Relaxed point defects in Al5Zn4Ga3O16 (P1)

Each is one defect in a periodic cell, named by the atoms that it adds and removes. Nearby atoms may have rearranged, and its site needn't be the most stable one. Unless it was free, the lattice is the bulk crystal's, which may come from another functional.

One interstitial Au atom (Al20AuGa12O64Zn16, charge +3), loosely relaxed in r2SCAN:
113
Lattice="5.7273 -5.7749 -8.1825 5.7273 5.7843 -8.1892 11.5528 0 0.0089" pbc="T T T"
O 15.874 0.114 -16.136
Al 15.805 -0.007 -14.282
Al 21.572 0.042 -14.321
O 17.191 1.42 -14.345
O 14.485 -1.371 -14.192
O 17.11 -1.38 -14.164
O 11.322 -1.335 -14.214
O 20.251 -1.331 -14.214
O 14.527 1.417 -14.219
O 20.304 1.488 -14.233
Ga 12.937 1.507 -13.291
Ga 18.725 1.48 -13.249
O 10.018 -2.636 -12.393
Al 11.466 -1.401 -12.413
Al 20.1 -1.416 -12.354
O 10.015 -0.11 -12.391
O 15.808 -0.137 -12.389
O 12.917 -2.705 -12.338
O 15.798 -2.666 -12.338
O 18.664 -2.704 -12.304
Al 14.396 -1.388 -12.308
Al 17.213 -1.406 -12.287
O 12.932 -0.072 -12.28
O 18.654 -0.091 -12.235
Zn 10.03 1.632 -11.406
Zn 15.8 1.439 -11.225
O 11.648 -1.327 -10.616
O 8.366 -1.363 -10.488
O 14.2 -1.377 -10.413
O 17.378 -1.384 -10.428
Ga 12.93 -2.893 -10.335
Al 12.934 0.038 -10.349
O 8.454 1.351 -10.279
Ga 7.135 -2.864 -10.185
Al 18.624 0.021 -10.241
O 14.123 1.408 -10.247
Ga 7.172 2.916 -10.198
Ga 12.927 2.933 -10.197
O 11.601 -4.333 -10.082
O 17.376 -4.347 -10.101
Zn 9.91 -0.398 -10.065
O 11.528 1.358 -10.113
O 17.395 1.431 -10.126
Zn 15.835 -1.395 -9.197
Zn 10.062 4.37 -9.182
Zn 15.867 4.391 -9.176
O 12.698 -0.015 -8.386
O 7.07 0.115 -8.379
O 7.064 -5.653 -8.346
O 12.871 -5.638 -8.326
O 7.068 -2.997 -8.25
O 12.735 -2.925 -8.271
Au 11.239 -1.517 -8.294
O 12.854 2.722 -8.263
O 7.065 2.78 -8.281
Al 11.49 -4.451 -8.164
Zn 8.584 -4.369 -8.192
Zn 14.435 -4.352 -8.209
Al 17.286 -4.328 -8.193
Zn 14.433 1.443 -8.219
Al 17.282 1.439 -8.205
Al 11.496 1.51 -8.168
Zn 8.544 1.488 -8.139
O 15.943 2.77 -8.074
O 15.947 -5.628 -7.967
O 15.913 -2.986 -8.047
O 10.106 0.131 -7.963
O 15.926 0.13 -7.961
O 10.142 2.746 -8.049
O 10.127 -3.1 -7.938
Zn 7.233 -1.397 -7.181
Zn 7.176 4.383 -7.196
Zn 12.931 4.359 -7.183
Zn 13.143 -1.416 -6.836
O 5.673 -4.333 -6.175
O 5.692 1.442 -6.206
O 11.452 1.384 -6.19
Ga 15.84 2.957 -6.175
Ga 4.392 -2.807 -6.146
Al 4.384 0.056 -6.092
O 14.561 1.419 -6.073
Ga 10.069 2.946 -6.124
Ga 10.062 -2.906 -5.969
O 5.686 -1.327 -5.958
Al 10.079 0.028 -5.98
O 8.806 1.405 -6.043
O 8.811 -1.372 -5.941
O 14.673 -1.321 -5.901
O 11.429 -1.374 -5.829
Ga 7.207 1.449 -5.106
Ga 12.993 1.463 -5.072
O 4.362 -2.572 -4.16
O 4.371 -0.066 -4.177
O 7.2 -2.695 -4.061
O 13.013 -2.698 -4.052
Al 5.769 -1.338 -4.086
O 10.096 -0.13 -4.127
O 10.091 -2.666 -4.048
Al 8.678 -1.387 -4.029
Al 11.519 -1.395 -3.994
Al 2.949 -1.325 -4.03
O 7.213 -0.076 -3.995
O 12.991 -0.091 -3.997
Zn 4.298 1.548 -3.055
Zn 10.083 1.503 -3.04
O 2.746 -1.37 -2.18
O 5.917 -1.374 -2.204
O 8.498 -1.364 -2.158
O 11.714 -1.371 -2.184
O 2.655 1.439 -2.08
O 8.425 1.442 -2.058
Al 1.421 0.044 -2.015
Al 7.198 0.032 -2.015

One interstitial Au atom (Al20AuGa12O64Zn16, charge +1), loosely relaxed in r2SCAN:
113
Lattice="5.7273 -5.7749 -8.1825 5.7273 5.7843 -8.1892 11.5528 0 0.0089" pbc="T T T"
O 15.884 0.127 -16.131
Al 15.854 0.031 -14.269
Al 10.034 0.051 -14.272
O 20.274 -1.358 -14.173
O 11.369 -1.349 -14.166
O 14.525 1.422 -14.229
O 20.287 1.433 -14.236
O 17.152 -1.361 -14.136
O 14.568 -1.348 -14.109
Ga 12.935 1.467 -13.279
Ga 18.708 1.473 -13.282
O 10.041 -0.133 -12.403
O 15.84 -0.114 -12.357
O 12.915 -2.678 -12.293
O 15.837 -2.663 -12.298
O 18.7 -2.689 -12.272
O 10.038 -2.646 -12.317
Al 8.607 -1.371 -12.278
Al 11.464 -1.386 -12.286
Al 17.238 -1.387 -12.267
Al 14.421 -1.384 -12.233
O 12.899 -0.106 -12.23
O 18.69 -0.08 -12.202
Zn 9.967 1.495 -11.332
Zn 15.766 1.512 -11.229
O 11.608 -1.392 -10.431
O 14.208 -1.36 -10.379
O 17.414 -1.361 -10.405
O 8.444 -1.348 -10.396
O 8.364 1.435 -10.29
O 14.036 1.4 -10.349
Ga 12.703 2.863 -10.292
Ga 18.732 2.918 -10.269
Ga 12.909 -2.858 -10.189
Ga 7.149 -2.843 -10.2
Al 12.851 0.005 -10.239
Al 18.68 0.045 -10.222
O 17.394 -4.351 -10.097
O 11.55 -4.339 -10.122
O 11.487 1.37 -10.139
O 17.366 1.448 -10.1
Zn 10.048 -1.407 -9.187
Zn 15.829 -1.392 -9.202
Au 15.04 3.675 -9.234
Zn 10.032 4.382 -9.178
Zn 17.083 4.54 -8.557
O 7.075 0.136 -8.361
O 12.769 0.073 -8.382
Zn 14.405 -4.398 -8.266
O 7.1 -3.005 -8.262
O 12.852 -3.04 -8.268
O 12.73 2.73 -8.299
O 7.053 2.873 -8.296
Al 5.742 -4.252 -8.176
Zn 8.653 -4.335 -8.215
Al 11.505 -4.35 -8.19
Zn 14.295 1.325 -8.198
Al 5.763 1.401 -8.184
Al 11.439 1.408 -8.208
Zn 8.616 1.452 -8.219
O 15.93 -2.982 -8.074
O 10.178 -3.004 -8.049
O 10.125 0.12 -7.962
O 15.917 0.156 -7.994
O 10.118 2.779 -8.041
O 16 -5.559 -7.889
O 16.098 2.744 -7.88
Zn 7.136 -1.398 -7.186
Zn 12.899 -1.447 -7.187
Zn 12.955 4.352 -7.213
Zn 7.351 4.35 -7.017
O 11.454 -4.357 -6.176
O 5.684 -4.32 -6.168
Ga 15.811 -2.825 -6.169
O 5.68 1.408 -6.178
O 11.439 1.417 -6.185
Ga 10.071 -2.836 -6.142
Al 10.066 0.017 -6.119
Al 15.838 0.015 -6.139
O 14.545 1.443 -6.08
O 8.786 1.452 -6.051
Ga 10.123 2.935 -6.115
O 5.569 -1.36 -6.018
O 8.735 -1.355 -6.032
O 11.367 -1.365 -5.967
O 14.502 -1.344 -6.031
Ga 4.295 2.923 -6.043
Ga 7.205 1.49 -5.091
Ga 12.971 1.49 -5.102
O 4.269 -0.117 -4.26
O 4.264 -2.649 -4.197
O 10.042 -2.643 -4.155
Al 5.671 -1.381 -4.155
Al 8.596 -1.373 -4.188
O 10.057 -0.126 -4.228
O 7.109 -2.702 -4.149
O 12.949 -2.694 -4.124
Al 11.466 -1.382 -4.104
Al 14.414 -1.378 -4.135
O 7.087 -0.075 -4.102
O 12.958 -0.068 -4.06
Zn 4.289 1.457 -3.106
Zn 10.073 1.442 -3.043
O 8.261 -1.275 -2.428
O 5.791 -1.374 -2.285
O 2.748 -1.348 -2.253
O 11.782 -1.34 -2.285
Al 7.076 0.067 -2.094
Al 13.019 0.073 -2.113
O 2.665 1.448 -2.094
O 8.378 1.423 -2.14
O 1.342 0.065 -0.175
O 7.084 0.087 -0.218

One interstitial Au atom (Al20AuGa12O64Zn16, charge +2, atomic moments summing to 1 μB), loosely relaxed in r2SCAN:
113
Lattice="5.7273 -5.7749 -8.1825 5.7273 5.7843 -8.1892 11.5528 0 0.0089" pbc="T T T"
O 21.672 0.152 -16.15
O 15.899 0.05 -16.114
Al 10.028 0.041 -14.32
Al 15.814 -0.018 -14.266
O 17.205 1.389 -14.32
O 14.485 -1.378 -14.168
O 11.33 -1.336 -14.192
O 20.261 -1.332 -14.191
O 14.525 1.388 -14.181
O 20.319 1.474 -14.216
O 17.123 -1.389 -14.131
Ga 12.933 1.493 -13.276
Ga 18.735 1.479 -13.248
O 10.03 -2.638 -12.372
Al 11.474 -1.4 -12.379
O 10.026 -0.11 -12.374
O 15.816 -0.148 -12.369
O 12.915 -2.703 -12.306
O 15.806 -2.665 -12.321
O 18.68 -2.703 -12.284
Al 14.396 -1.394 -12.283
Al 17.222 -1.41 -12.268
Al 20.116 -1.414 -12.331
O 12.932 -0.079 -12.257
O 18.665 -0.09 -12.22
Zn 10.037 1.649 -11.425
Zn 15.803 1.446 -11.235
O 11.672 -1.312 -10.583
O 8.379 -1.352 -10.472
O 14.215 -1.369 -10.393
O 17.389 -1.384 -10.413
Ga 12.943 -2.888 -10.264
Al 12.941 0.047 -10.3
O 8.452 1.365 -10.287
O 14.127 1.432 -10.274
Ga 7.153 -2.864 -10.173
Al 18.626 0.026 -10.236
Ga 7.164 2.925 -10.207
Ga 12.925 2.942 -10.203
O 11.606 -4.348 -10.079
O 17.378 -4.348 -10.103
O 11.523 1.381 -10.121
O 17.396 1.437 -10.127
Zn 9.88 -0.296 -10.027
Zn 15.841 -1.393 -9.192
Zn 10.066 4.366 -9.205
Zn 15.859 4.393 -9.185
Au 11.058 -1.574 -8.384
O 7.069 0.126 -8.378
O 12.76 0.066 -8.383
O 7.058 2.795 -8.286
O 12.855 2.756 -8.274
Zn 8.579 -4.431 -8.18
Zn 14.422 -4.352 -8.21
Al 17.283 -4.33 -8.194
O 7.071 -3.01 -8.248
O 12.81 -3.002 -8.248
Zn 14.417 1.443 -8.223
Al 17.28 1.447 -8.202
Al 11.51 1.518 -8.155
Al 11.511 -4.479 -8.146
O 15.926 -2.991 -8.056
Zn 8.545 1.522 -8.117
O 15.943 2.778 -8.069
O 15.932 0.14 -7.966
O 10.161 2.788 -8.037
O 10.103 -3.255 -7.903
O 10.101 0.253 -7.93
Zn 7.223 -1.399 -7.192
Zn 7.182 4.383 -7.177
Zn 12.933 4.352 -7.157
Zn 13.114 -1.378 -7.019
O 5.673 -4.334 -6.171
Ga 4.362 -2.797 -6.166
O 5.691 1.446 -6.201
O 11.466 1.412 -6.167
Ga 15.847 2.958 -6.165
Al 4.359 0.054 -6.105
O 14.568 1.434 -6.065
Ga 10.078 2.945 -6.116
Ga 10.068 -2.916 -5.997
O 8.807 -1.375 -5.966
O 5.665 -1.324 -5.976
Al 10.087 0.03 -6.021
O 8.801 1.425 -6.013
O 11.429 -1.373 -5.877
O 14.615 -1.32 -5.946
Ga 7.203 1.463 -5.089
Ga 13.002 1.471 -5.069
O 4.343 -2.562 -4.186
O 4.352 -0.07 -4.197
O 10.099 -0.133 -4.156
O 7.192 -2.689 -4.08
O 10.095 -2.668 -4.073
O 13.005 -2.697 -4.058
Al 8.679 -1.387 -4.057
Al 2.921 -1.326 -4.069
Al 5.76 -1.337 -4.106
Al 11.518 -1.395 -4.037
O 7.204 -0.083 -4.01
O 12.981 -0.089 -4.005
Zn 10.088 1.487 -3.05
Zn 4.303 1.531 -3.045
O 2.739 -1.37 -2.201
O 5.913 -1.373 -2.231
O 8.502 -1.364 -2.185
O 11.701 -1.369 -2.21
O 2.652 1.426 -2.084
O 8.431 1.425 -2.08
Al 7.2 0.028 -2.023
Al 12.965 0.04 -2.021
O 1.322 0.102 -0.172
O 7.15 0.09 -0.156
